Relaxed structures from a DFT study of these cases:
- the reaction O-H* + Ru(tmm)(CO)3 → O-Ru(CO)3(tmm·H)* (Ru(tmm)(CO)3 = tricarbonyl(trimethylenemethane)ruthenium) at a full inhibitor layer of butanethiol (bound by BuSH + OH* → C4H9S* + H2O; 3.3 per nm²), less one molecule per cell, on amorphous HfO2 with 6.7 OH per nm²
- the reaction Ru(tmm)(CO)3 → Ru(tmm)(CO)2* + CO (Ru(tmm)(CO)3 = tricarbonyl(trimethylenemethane)ruthenium) at a full inhibitor layer of butanethiol (bound by BuSH + OH* → C4H9S* + H2O; 3.3 per nm²), less one molecule per cell, on amorphous HfO2 with 6.7 OH per nm²
- tricarbonyl(trimethylenemethane)ruthenium adsorbed on a full inhibitor layer of butanethiol (bound by BuSH + OH* → C4H9S* + H2O; 3.3 per nm²), less one molecule per cell, on amorphous HfO2 with 6.7 OH per nm²
- the reaction [C4H9S]* + Ru(tmm)(CO)3 → [C4H9S]Ru(tmm)(CO)2* + CO (Ru(tmm)(CO)3 = tricarbonyl(trimethylenemethane)ruthenium) at a full inhibitor layer of butanethiol (bound by BuSH + OH* → C4H9S* + H2O; 3.3 per nm²), less one molecule per cell, on amorphous HfO2 with 6.7 OH per nm²
- the reaction [C4H9S]* + Ru(tmm)(CO)3 → [C4H9S]Ru(tmm)(CO)2* + CO (Ru(tmm)(CO)3 = tricarbonyl(trimethylenemethane)ruthenium) at a full inhibitor layer of butanethiol (bound by BuSH + OH* → C4H9S* + H2O; 3.3 per nm²) on amorphous HfO2 with 6.7 OH per nm²
- tricarbonyl(trimethylenemethane)ruthenium adsorbed on a full inhibitor layer of butanethiol (bound by BuSH + OH* → C4H9S* + H2O; 3.3 per nm²) on amorphous HfO2 with 6.7 OH per nm²
- the reaction O-H* + Ru(tmm)(CO)3 → O-Ru(CO)3(tmm·H)* (Ru(tmm)(CO)3 = tricarbonyl(trimethylenemethane)ruthenium) at a full inhibitor layer of butanethiol (bound by BuSH + OH* → C4H9S* + H2O; 3.3 per nm²) on amorphous HfO2 with 6.7 OH per nm²
- the reaction Ru(tmm)(CO)3 → Ru(tmm)(CO)2* + CO (Ru(tmm)(CO)3 = tricarbonyl(trimethylenemethane)ruthenium) at a full inhibitor layer of butanethiol (bound by BuSH + OH* → C4H9S* + H2O; 3.3 per nm²) on amorphous HfO2 with 6.7 OH per nm²

They can include metastable forms and reference structures, such as a clean host or a free molecule. Learned potentials proposed many of the starting structures, and made any amorphous part.

A slab (C23H52Hf28O62RuS4), relaxed in r2SCAN+rVV10 with the first 49 atoms held:
170
Lattice="11.0452 0 0 -0.3012 10.8186 0 0 0 35" pbc="T T F"
H 3.936 6.808 6
O 4.147 7.473 6.655
H 0.503 1.544 7.021
H 2.618 3.776 7.005
O 1.034 0.885 7.479
O 1.971 3.436 7.627
H 6.892 8.544 7.691
O 1.544 9.102 7.869
O 9.528 8.735 8.066
Hf 3.057 7.979 8.209
H 4.377 10.627 8.22
O 2.018 6.307 8.3
O 4.565 9.685 8.311
O 6.901 8.257 8.61
Hf -0.088 9.996 8.559
O 10.165 4.413 8.75
Hf 2.333 1.742 8.914
O 4.261 1.958 8.916
Hf 1.026 4.792 8.981
H 6.879 6.044 8.958
O 9.872 0.572 9.287
O 6.962 5.309 9.578
O 7.571 2.533 9.751
Hf 8.725 8.243 9.782
O 1.72 0.124 9.932
Hf 5.617 9.168 10.042
O 1.548 3.061 10.13
Hf 8.717 4.309 10.109
O 3.958 7.954 10.117
Hf 5.618 2.347 10.356
O 9.403 6.454 10.389
O 10.53 9.066 10.431
O 5.564 0.263 10.567
Hf 8.797 1.012 10.78
O 7.66 9.826 10.836
O 0.983 5.385 10.872
O 5.046 4.194 10.951
O 6.887 7.56 10.973
O 9.74 2.813 11.216
Hf 6.206 5.764 11.69
O 1.466 8.172 11.661
Hf 0.733 10.249 11.7
Hf -0.152 6.857 11.828
Hf 0.517 3.438 11.92
O 7.726 4.499 11.956
O 4.279 2.079 12.061
O 6.846 1.814 12.203
Hf 3.387 7.977 12.179
O 5.192 9.052 12.168
O 9.964 0.188 12.263
O 1.004 1.499 12.359
O 4.178 6.151 12.357
O 10.28 5.032 12.606
O 2.8 10.185 12.59
Hf 5.125 0.315 12.681
Hf 7.377 8.718 12.735
Hf 4.023 3.963 12.802
O 9.398 8.116 12.8
O 2.038 4.138 13.182
O 6.819 6.872 13.396
O 6.657 10.45 13.542
Hf 7.381 3.182 13.593
O 5.775 4.391 13.614
O 0.425 9.897 13.713
O 0.405 6.842 13.907
Hf 10.774 1.072 13.994
O 8.837 1.796 14.29
O -0.03 3.141 14.254
O 3.041 8.067 14.272
O 3.781 2.764 14.524
O 4.417 0.146 14.646
Hf 10.284 5.127 14.587
Hf 10.133 8.612 14.742
O 8.281 4.745 14.803
Hf 2.221 10.08 14.751
O 7.897 8.707 14.914
O 6.458 1.927 15.042
O 1.568 1.164 15.06
Hf 1.928 3.317 15.135
Hf 7.874 0.255 15.158
H 4.892 7.531 15.192
Hf 7.509 6.66 15.262
O 3.307 5.223 15.417
Hf 1.889 6.819 15.418
O 9.574 10.535 15.354
O 9.523 6.832 15.597
O 0.823 5.019 15.849
O 5.484 7.091 15.83
O 0.917 8.593 15.823
Hf 4.618 1.702 15.991
H 6.294 3.58 16.647
O 5.339 3.603 16.777
O 2.866 2.709 16.933
Hf 4.542 5.539 16.913
H 8.091 3.849 17.01
O 3.023 7.049 17.183
S 3.068 10.462 17.247
S 6.727 0.474 17.412
H 1.278 0.768 17.487
H 2.946 3.289 17.717
S 7.081 5.922 17.72
H 3.045 7.895 17.653
H 5.477 9.107 17.734
H 10.244 2.764 17.76
C 7.974 4.344 17.981
H 9.951 5.203 17.998
H 0.654 9.098 18.04
H 7.201 9.148 18.137
C 1.893 0.197 18.183
C 6.251 9.674 18.254
H 10.29 0.08 18.481
H 7.346 3.716 18.614
C 9.34 4.528 18.605
C 10.034 3.178 18.757
C 0.801 9.873 18.794
H 2.257 0.888 18.947
H 9.423 8.486 18.922
H 5.058 2.921 19.045
H 0.983 3.964 19.084
H 9.349 2.468 19.236
S 3.678 4.905 19.197
O 0.792 6.66 19.251
C 10.482 10.348 19.291
C 0.27 3.291 19.563
H 9.231 5.007 19.586
H 1.37 9.421 19.616
H 0.754 2.322 19.689
C 9.584 9.202 19.735
C 5.917 9.844 19.723
H 4.951 10.355 19.819
C 4.649 3.501 19.875
H 10.908 0.239 20.116
H 5.047 7.902 20.097
H 8.61 9.569 20.064
H 6.792 7.939 20.205
H 6.661 10.502 20.187
H 6.942 2.187 20.298
H 6.395 4.673 20.333
H 3.935 2.86 20.402
C 0.86 6.697 20.391
C 5.889 8.506 20.456
H 0.057 3.693 20.556
H 10.021 8.651 20.569
C 5.772 3.913 20.817
C 6.623 2.707 21.209
H 8.498 3.758 21.481
H 2.102 4.238 21.726
H 5.356 4.389 21.711
H 6.003 1.989 21.759
H 3.613 6.164 21.797
C 7.846 3.079 22.037
C 5.807 8.684 21.965
H 8.431 2.196 22.302
Ru 0.881 6.731 22.309
H 4.896 9.219 22.251
H 6.66 9.261 22.332
C 10.04 6.47 22.476
H 5.813 7.723 22.48
C 0.86 8.631 22.495
C 1.593 4.621 22.602
O 8.909 6.33 22.593
O 0.887 9.771 22.612
C 3.082 6.515 22.674
H 7.562 3.588 22.961
H 0.865 3.967 23.067
H 3.514 7.354 23.204
C 2.252 5.606 23.4
C 1.444 6.206 24.416
H 0.706 5.597 24.923
H 1.85 7.034 24.984

A slab (C23H52Hf28O62RuS4), relaxed in r2SCAN+rVV10 with the first 49 atoms held:
170
Lattice="11.0452 0 0 -0.3012 10.8186 0 0 0 35" pbc="T T F"
H 3.936 6.808 6
O 4.147 7.473 6.655
H 0.503 1.544 7.021
H 2.618 3.776 7.005
O 1.034 0.885 7.479
O 1.971 3.436 7.627
H 6.892 8.544 7.691
O 1.544 9.102 7.869
O 9.528 8.735 8.066
Hf 3.057 7.979 8.209
H 4.377 10.627 8.22
O 2.018 6.307 8.3
O 4.565 9.685 8.311
O 6.901 8.257 8.61
Hf -0.088 9.996 8.559
O 10.165 4.413 8.75
Hf 2.333 1.742 8.914
O 4.261 1.958 8.916
Hf 1.026 4.792 8.981
H 6.879 6.044 8.958
O 9.872 0.572 9.287
O 6.962 5.309 9.578
O 7.571 2.533 9.751
Hf 8.725 8.243 9.782
O 1.72 0.124 9.932
Hf 5.617 9.168 10.042
O 1.548 3.061 10.13
Hf 8.717 4.309 10.109
O 3.958 7.954 10.117
Hf 5.618 2.347 10.356
O 9.403 6.454 10.389
O 10.53 9.066 10.431
O 5.564 0.263 10.567
Hf 8.797 1.012 10.78
O 7.66 9.826 10.836
O 0.983 5.385 10.872
O 5.046 4.194 10.951
O 6.887 7.56 10.973
O 9.74 2.813 11.216
Hf 6.206 5.764 11.69
O 1.466 8.172 11.661
Hf 0.733 10.249 11.7
Hf -0.152 6.857 11.828
Hf 0.517 3.438 11.92
O 7.726 4.499 11.956
O 4.279 2.079 12.061
O 6.846 1.814 12.203
Hf 3.387 7.977 12.179
O 5.192 9.052 12.168
O 9.965 0.189 12.262
O 1.004 1.499 12.357
O 4.178 6.151 12.358
O 10.278 5.031 12.607
O 2.802 10.184 12.589
Hf 5.134 0.317 12.68
Hf 7.378 8.717 12.737
Hf 4.022 3.962 12.802
O 9.397 8.117 12.798
O 2.037 4.134 13.184
O 6.822 6.871 13.399
O 6.661 10.449 13.544
Hf 7.38 3.185 13.595
O 5.774 4.392 13.611
O 0.424 9.896 13.71
O 0.399 6.842 13.906
Hf 10.775 1.071 13.993
O 8.837 1.796 14.289
O -0.029 3.14 14.257
O 3.04 8.065 14.267
O 3.784 2.768 14.528
O 4.422 0.154 14.64
Hf 10.277 5.123 14.59
Hf 10.132 8.612 14.742
Hf 2.227 10.081 14.738
O 8.275 4.742 14.819
O 7.897 8.706 14.917
O 6.457 1.928 15.037
O 1.572 1.162 15.056
Hf 1.928 3.315 15.141
Hf 7.876 0.258 15.162
H 4.885 7.534 15.173
Hf 7.504 6.664 15.271
O 3.295 5.218 15.419
Hf 1.884 6.818 15.41
O 9.574 10.536 15.353
O 9.519 6.832 15.599
O 5.474 7.104 15.821
O 0.912 8.594 15.822
O 0.815 5.019 15.853
Hf 4.625 1.707 15.991
H 6.296 3.597 16.69
O 5.336 3.619 16.778
O 2.865 2.683 16.94
Hf 4.533 5.553 16.913
H 8.039 3.864 17.142
O 3.003 7.062 17.177
S 3.098 10.416 17.213
H 1.18 0.466 17.409
S 6.761 0.528 17.433
H 3.084 7.939 17.585
H 2.963 3.285 17.707
S 7.049 5.979 17.748
H 5.618 9.117 17.724
H 10.089 2.797 17.83
H 9.903 5.29 18.007
C 1.876 0.034 18.131
C 7.94 4.415 18.084
H 0.939 8.803 18.174
C 6.259 9.759 18.331
H 7.244 9.293 18.4
H 9.989 10.254 18.371
H 0.973 4.163 18.698
C 9.323 4.628 18.66
H 2.153 0.826 18.829
C 10.048 3.295 18.81
H 7.323 3.825 18.765
C 0.949 9.664 18.845
H 5.253 3.135 19.116
S 3.639 4.951 19.171
C 0.407 3.492 19.346
H 9.819 7.931 19.267
C 10.558 9.968 19.264
H 0.952 2.549 19.409
H 9.467 2.627 19.458
H 9.251 5.13 19.631
H 4.754 10.589 19.609
H 4.602 8.093 19.703
H 1.553 9.386 19.719
C 5.654 9.971 19.707
H 10.841 0.027 19.92
C 4.666 3.617 19.9
C 9.883 8.786 19.947
H 3.976 2.864 20.293
H 0.395 3.942 20.341
H 8.871 9.033 20.273
H 6.354 10.528 20.338
C 5.284 8.644 20.361
H 6.177 8.016 20.455
H 6.243 4.89 20.608
H 10.445 8.46 20.828
H 6.962 2.487 20.903
H 1.656 0.764 21.028
C 5.566 4.128 21.012
H 3.728 9.447 21.637
O 8.905 0.613 21.681
H 2.341 2.345 21.676
C 6.368 3.006 21.665
C 4.63 8.835 21.722
H 4.957 4.637 21.767
C 1.89 1.383 21.885
H 5.677 2.256 22.067
H 4.343 7.878 22.163
C 9.802 0.955 22.307
H 8.02 4.219 22.375
H 5.306 9.34 22.417
H 0.829 9.744 22.562
C 7.277 3.523 22.771
C 2.155 0.748 23.138
O 10.818 4.517 23.109
C -0.082 3.388 23.224
H 7.81 2.712 23.27
Ru 0.231 1.508 23.39
C 1.075 10.395 23.393
H 6.701 4.056 23.532
H 2.783 2.596 24.083
C 2.304 1.638 24.245
H 1.142 9.923 24.365
C 10.373 1.267 25.058
H 2.389 1.223 25.242
O 9.864 1.108 26.069

A slab (C23H52Hf28O62RuS4), relaxed in r2SCAN+rVV10 with the first 49 atoms held:
170
Lattice="11.0452 0 0 -0.3012 10.8186 0 0 0 35" pbc="T T F"
H 3.936 6.808 6
O 4.147 7.473 6.655
H 0.503 1.544 7.021
H 2.618 3.776 7.005
O 1.034 0.885 7.479
O 1.971 3.436 7.627
H 6.892 8.544 7.691
O 1.544 9.102 7.869
O 9.528 8.735 8.066
Hf 3.057 7.979 8.209
H 4.377 10.627 8.22
O 2.018 6.307 8.3
O 4.565 9.685 8.311
O 6.901 8.257 8.61
Hf -0.088 9.996 8.559
O 10.165 4.413 8.75
Hf 2.333 1.742 8.914
O 4.261 1.958 8.916
Hf 1.026 4.792 8.981
H 6.879 6.044 8.958
O 9.872 0.572 9.287
O 6.962 5.309 9.578
O 7.571 2.533 9.751
Hf 8.725 8.243 9.782
O 1.72 0.124 9.932
Hf 5.617 9.168 10.042
O 1.548 3.061 10.13
Hf 8.717 4.309 10.109
O 3.958 7.954 10.117
Hf 5.618 2.347 10.356
O 9.403 6.454 10.389
O 10.53 9.066 10.431
O 5.564 0.263 10.567
Hf 8.797 1.012 10.78
O 7.66 9.826 10.836
O 0.983 5.385 10.872
O 5.046 4.194 10.951
O 6.887 7.56 10.973
O 9.74 2.813 11.216
Hf 6.206 5.764 11.69
O 1.466 8.172 11.661
Hf 0.733 10.249 11.7
Hf -0.152 6.857 11.828
Hf 0.517 3.438 11.92
O 7.726 4.499 11.956
O 4.279 2.079 12.061
O 6.846 1.814 12.203
Hf 3.387 7.977 12.179
O 5.192 9.052 12.168
O 9.967 0.189 12.261
O 1.006 1.498 12.358
O 4.181 6.153 12.362
O 10.282 5.033 12.612
O 2.802 10.183 12.592
Hf 5.14 0.318 12.679
Hf 7.382 8.716 12.739
Hf 4.023 3.962 12.8
O 9.399 8.12 12.8
O 2.039 4.127 13.182
O 6.834 6.869 13.394
O 6.664 10.45 13.546
Hf 7.383 3.188 13.592
O 5.776 4.392 13.606
O 0.423 9.892 13.712
O 0.392 6.849 13.915
Hf 10.777 1.07 13.992
O 8.84 1.796 14.285
O -0.028 3.139 14.256
O 3.028 8.057 14.266
O 3.796 2.781 14.534
O 4.427 0.171 14.634
Hf 10.274 5.125 14.596
Hf 2.23 10.088 14.733
O 8.267 4.748 14.809
Hf 10.129 8.609 14.751
O 7.894 8.7 14.919
O 6.467 1.939 15.038
O 1.574 1.159 15.058
Hf 1.928 3.315 15.139
H 4.856 7.405 15.058
Hf 7.881 0.262 15.161
Hf 7.497 6.651 15.271
O 3.279 5.214 15.423
Hf 1.869 6.831 15.426
O 9.573 10.538 15.354
O 9.513 6.828 15.607
O 5.438 7.023 15.741
O 0.817 5.023 15.848
O 0.909 8.605 15.84
Hf 4.647 1.72 15.99
H 6.337 3.638 16.744
O 5.377 3.628 16.838
O 2.885 2.668 16.929
Hf 4.495 5.539 16.925
H 8.426 3.607 17.153
O 3.014 7.075 17.19
S 3.169 10.389 17.176
S 6.78 0.546 17.439
H 10.656 2.138 17.365
H 1.203 0.223 17.549
H 3.136 7.976 17.538
H 9.559 4.87 17.619
H 2.937 3.287 17.688
H 5.631 9.135 17.714
S 6.905 6.205 17.792
C 8.837 4.147 18.016
H 0.478 3.494 18.114
C 1.716 10.756 18.214
C 10.845 2.659 18.312
C 6.284 9.767 18.318
H 7.267 9.297 18.363
H 9.85 10.654 18.388
H 1.153 8.703 18.461
H 9.692 8.919 18.654
H 2.274 0.81 18.818
C 7.746 4.898 18.753
C 9.555 3.164 18.934
H 0.313 1.958 18.969
H 6.974 4.219 19.123
S 3.474 4.879 19.146
O -0.182 6.515 19.059
C 1.345 9.575 19.093
H 8.886 2.329 19.171
H 5.103 3.072 19.218
C 9.853 9.878 19.156
H 8.169 5.41 19.619
H 4.766 10.52 19.626
H 2.197 9.326 19.738
C 5.706 9.962 19.707
H 3.535 2.582 19.847
H 4.787 8.015 19.796
H 8.998 10.064 19.812
C 4.279 3.387 19.862
H 9.791 3.661 19.881
C 0.11 9.853 19.949
C 10.794 6.327 20.186
H 6.386 10.581 20.304
C 5.455 8.632 20.409
H 6.395 8.073 20.476
H 0.241 10.801 20.487
H 0.045 9.081 20.719
H 1.526 4.049 20.967
C 4.749 3.607 21.289
H 5.464 4.437 21.321
H 6.328 2.146 21.357
H 2.493 6.258 21.461
H 4.734 1.487 21.659
H 3.889 9.321 21.743
C 4.857 8.813 21.797
C 5.382 2.346 21.872
H 3.898 3.91 21.907
C 0.982 4.101 21.904
Ru 10.764 5.942 22.065
H 0.476 3.199 22.228
O 8.091 4.477 22.228
C 9.081 5.051 22.152
H 4.703 7.852 22.291
C 1.918 6.277 22.38
H 5.51 9.418 22.431
C 10.13 7.632 22.702
C 1.401 5.046 22.894
H 2.135 7.078 23.077
O 9.762 8.632 23.122
C 5.611 2.444 23.374
H 6.245 3.298 23.619
H 6.092 1.546 23.765
H 4.662 2.572 23.901
C 0.518 5.178 24.012
H 0.008 4.297 24.38
H 0.713 5.955 24.741

A slab (C16H46Hf28O59S4), relaxed in r2SCAN+rVV10 with the first 49 atoms held:
153
Lattice="11.0452 0 0 -0.3012 10.8186 0 0 0 30" pbc="T T F"
H 3.936 6.808 6
O 4.147 7.473 6.655
H 0.503 1.544 7.021
H 2.618 3.776 7.005
O 1.034 0.885 7.479
O 1.971 3.436 7.627
H 6.892 8.544 7.691
O 1.544 9.102 7.87
O 9.528 8.735 8.066
Hf 3.057 7.979 8.209
H 4.377 10.627 8.22
O 2.018 6.307 8.3
O 4.565 9.685 8.312
O 6.901 8.257 8.61
Hf -0.088 9.996 8.559
O 10.165 4.413 8.75
Hf 2.333 1.742 8.914
O 4.261 1.958 8.916
Hf 1.026 4.792 8.981
H 6.879 6.044 8.958
O 9.872 0.572 9.287
O 6.962 5.309 9.578
O 7.571 2.533 9.751
Hf 8.725 8.243 9.782
O 1.72 0.124 9.932
Hf 5.617 9.168 10.042
O 1.548 3.061 10.13
Hf 8.717 4.309 10.109
O 3.958 7.954 10.117
Hf 5.618 2.347 10.356
O 9.403 6.454 10.389
O 10.53 9.066 10.431
O 5.564 0.263 10.567
Hf 8.797 1.012 10.78
O 7.66 9.826 10.836
O 0.983 5.385 10.872
O 5.046 4.194 10.951
O 6.887 7.56 10.973
O 9.74 2.813 11.216
Hf 6.206 5.764 11.69
O 1.466 8.172 11.661
Hf 0.733 10.249 11.7
Hf -0.152 6.857 11.828
Hf 0.517 3.438 11.92
O 7.726 4.499 11.956
O 4.279 2.079 12.061
O 6.846 1.814 12.203
Hf 3.387 7.977 12.179
O 5.192 9.052 12.168
O 9.966 0.189 12.261
O 1.006 1.498 12.358
O 4.18 6.152 12.36
O 10.282 5.032 12.611
O 2.802 10.184 12.592
Hf 5.138 0.318 12.68
Hf 7.381 8.716 12.74
Hf 4.023 3.961 12.801
O 9.398 8.121 12.799
O 2.039 4.127 13.184
O 6.832 6.869 13.397
O 6.663 10.449 13.549
Hf 7.383 3.188 13.592
O 5.776 4.392 13.606
O 0.422 9.892 13.712
O 0.391 6.848 13.911
Hf 10.777 1.07 13.992
O 8.839 1.796 14.285
O -0.028 3.139 14.259
O 3.031 8.059 14.262
O 3.795 2.778 14.534
O 4.427 0.168 14.637
Hf 10.276 5.124 14.595
Hf 10.129 8.609 14.75
Hf 2.229 10.088 14.734
O 8.268 4.746 14.81
O 7.895 8.698 14.92
O 6.465 1.938 15.037
O 1.574 1.157 15.057
Hf 1.93 3.313 15.142
H 4.864 7.419 15.075
Hf 7.879 0.264 15.164
Hf 7.497 6.65 15.273
O 3.284 5.212 15.421
Hf 1.876 6.827 15.414
O 9.572 10.538 15.354
O 9.514 6.827 15.608
O 0.819 5.024 15.847
O 5.445 7.03 15.755
O 0.908 8.6 15.834
Hf 4.644 1.717 15.993
H 6.335 3.64 16.725
O 5.376 3.626 16.835
O 2.891 2.664 16.931
Hf 4.493 5.54 16.932
H 8.668 3.768 17.115
O 3.012 7.081 17.173
S 3.163 10.374 17.178
S 6.776 0.546 17.446
H 10.694 2.159 17.38
H 3.133 7.983 17.519
H 1.188 0.176 17.557
H 2.94 3.279 17.697
H 5.614 9.139 17.692
H 9.687 5.027 17.811
S 6.917 6.181 17.796
C 8.964 4.24 18.061
H 0.566 3.465 18.16
C 1.704 10.714 18.221
C 10.898 2.657 18.337
H 7.25 9.282 18.346
C 6.269 9.759 18.306
H 9.858 10.562 18.343
H 1.174 8.648 18.462
H 9.702 8.827 18.622
C 7.753 4.852 18.735
H 2.254 0.767 18.83
H 7.004 4.087 18.947
H 0.332 1.924 18.985
C 9.624 3.2 18.957
H 8.916 2.384 19.146
S 3.428 4.899 19.129
C 1.344 9.524 19.096
C 9.85 9.793 19.118
H 4.987 3.038 19.151
H 4.768 10.521 19.634
H 8.041 5.305 19.686
H 4.69 8.022 19.702
H 2.193 9.29 19.748
C 5.689 9.929 19.699
H 8.982 9.98 19.755
C 4.345 3.508 19.9
H 9.858 3.652 19.927
C 0.092 9.78 19.936
H 3.6 2.767 20.205
C 5.387 8.578 20.34
H 6.385 10.501 20.323
H 6.303 7.978 20.366
H 0.201 10.728 20.476
H 0.02 9.001 20.702
H 6.695 2.455 20.847
H 5.799 4.79 20.827
C 5.163 3.943 21.105
C 6.024 2.803 21.642
C 4.805 8.703 21.74
H 3.879 9.284 21.73
H 5.384 1.947 21.886
H 4.493 4.312 21.889
H 4.578 7.722 22.161
H 5.501 9.208 22.415
H 7.481 4.062 22.64
C 6.834 3.21 22.865
H 7.469 2.395 23.216
H 6.179 3.505 23.687

A slab (C16H46Hf28O59S4), relaxed in r2SCAN+rVV10 with the first 49 atoms held:
153
Lattice="11.0452 0 0 -0.3012 10.8186 0 0 0 30" pbc="T T F"
H 3.936 6.808 6
O 4.147 7.473 6.655
H 0.503 1.544 7.021
H 2.618 3.776 7.005
O 1.034 0.885 7.479
O 1.971 3.436 7.627
H 6.892 8.544 7.691
O 1.544 9.102 7.87
O 9.528 8.735 8.066
Hf 3.057 7.979 8.209
H 4.377 10.627 8.22
O 2.018 6.307 8.3
O 4.565 9.685 8.312
O 6.901 8.257 8.61
Hf -0.088 9.996 8.559
O 10.165 4.413 8.75
Hf 2.333 1.742 8.914
O 4.261 1.958 8.916
Hf 1.026 4.792 8.981
H 6.879 6.044 8.958
O 9.872 0.572 9.287
O 6.962 5.309 9.578
O 7.571 2.533 9.751
Hf 8.725 8.243 9.782
O 1.72 0.124 9.932
Hf 5.617 9.168 10.042
O 1.548 3.061 10.13
Hf 8.717 4.309 10.109
O 3.958 7.954 10.117
Hf 5.618 2.347 10.356
O 9.403 6.454 10.389
O 10.53 9.066 10.431
O 5.564 0.263 10.567
Hf 8.797 1.012 10.78
O 7.66 9.826 10.836
O 0.983 5.385 10.872
O 5.046 4.194 10.951
O 6.887 7.56 10.973
O 9.74 2.813 11.216
Hf 6.206 5.764 11.69
O 1.466 8.172 11.661
Hf 0.733 10.249 11.7
Hf -0.152 6.857 11.828
Hf 0.517 3.438 11.92
O 7.726 4.499 11.956
O 4.279 2.079 12.061
O 6.846 1.814 12.203
Hf 3.387 7.977 12.179
O 5.192 9.052 12.168
O 9.968 0.187 12.26
O 1.005 1.5 12.358
O 4.175 6.15 12.358
O 10.282 5.031 12.612
O 2.801 10.186 12.59
Hf 5.132 0.316 12.68
Hf 7.378 8.715 12.736
Hf 4.023 3.96 12.799
O 9.396 8.115 12.8
O 2.04 4.134 13.191
O 6.818 6.873 13.395
O 6.659 10.449 13.543
Hf 7.379 3.186 13.599
O 5.774 4.393 13.609
O 0.422 9.89 13.711
O 0.397 6.847 13.911
Hf 10.773 1.071 13.991
O 8.837 1.795 14.283
O -0.026 3.139 14.266
O 3.033 8.062 14.262
O 3.797 2.778 14.535
O 4.42 0.163 14.641
Hf 10.282 5.124 14.595
Hf 10.129 8.608 14.747
Hf 2.224 10.091 14.736
O 8.278 4.742 14.819
O 7.896 8.703 14.915
O 1.572 1.157 15.048
O 6.466 1.936 15.049
Hf 1.935 3.309 15.148
H 4.877 7.472 15.146
Hf 7.875 0.256 15.157
Hf 7.501 6.657 15.267
Hf 1.884 6.833 15.414
O 9.572 10.537 15.351
O 3.292 5.205 15.462
O 9.519 6.828 15.609
O 5.465 7.05 15.799
O 0.909 8.596 15.837
O 0.821 5.025 15.858
Hf 4.635 1.711 15.999
H 6.312 3.6 16.832
O 2.865 2.647 16.926
O 5.349 3.604 16.871
Hf 4.505 5.541 16.945
O 3.066 7.146 17.133
S 3.103 10.415 17.2
H 8.235 3.981 17.315
S 6.737 0.468 17.42
H 3.19 8.069 17.425
H 1.112 0.219 17.504
H 3.011 3.21 17.728
H 5.503 9.087 17.651
S 7.053 6.051 17.756
C 8.187 4.669 18.167
H 7.166 9.155 18.247
C 1.614 10.781 18.196
H 9.178 5.126 18.252
C 6.204 9.668 18.252
H 9.77 10.587 18.264
H 1.121 8.713 18.451
H 9.646 8.849 18.531
H 1.122 4.82 18.667
H 2.14 0.849 18.793
H 8.955 2.18 18.935
H 1.77 6.439 18.923
C 9.757 9.815 19.036
S 3.48 4.749 19.117
C 1.253 9.598 19.081
H 6.834 3.464 19.325
C 1.776 5.419 19.305
C 7.817 3.933 19.441
H 8.867 9.98 19.647
H 4.797 10.488 19.647
C 5.687 9.848 19.667
C 8.859 2.87 19.781
H 4.553 8.015 19.762
H 2.092 9.393 19.756
H 9.837 3.348 19.912
C -0.024 9.831 19.888
H 7.727 4.649 20.265
H 6.215 7.851 20.282
C 5.347 8.517 20.331
H 6.44 10.375 20.262
H 0.052 10.785 20.425
C 1.304 5.394 20.749
H -0.1 9.054 20.656
H 0.242 5.678 20.754
H 7.523 1.598 20.906
C 8.49 2.089 21.034
H 1.356 4.374 21.146
H 2.057 7.347 21.209
H 9.231 1.319 21.258
C 2.082 6.342 21.649
H 3.133 6.039 21.651
C 4.909 8.701 21.777
H 4.015 9.327 21.841
H 8.416 2.747 21.902
H 4.681 7.745 22.251
H 5.694 9.187 22.362
C 1.546 6.386 23.072
H 0.503 6.713 23.09
H 1.591 5.399 23.538
H 2.12 7.074 23.694
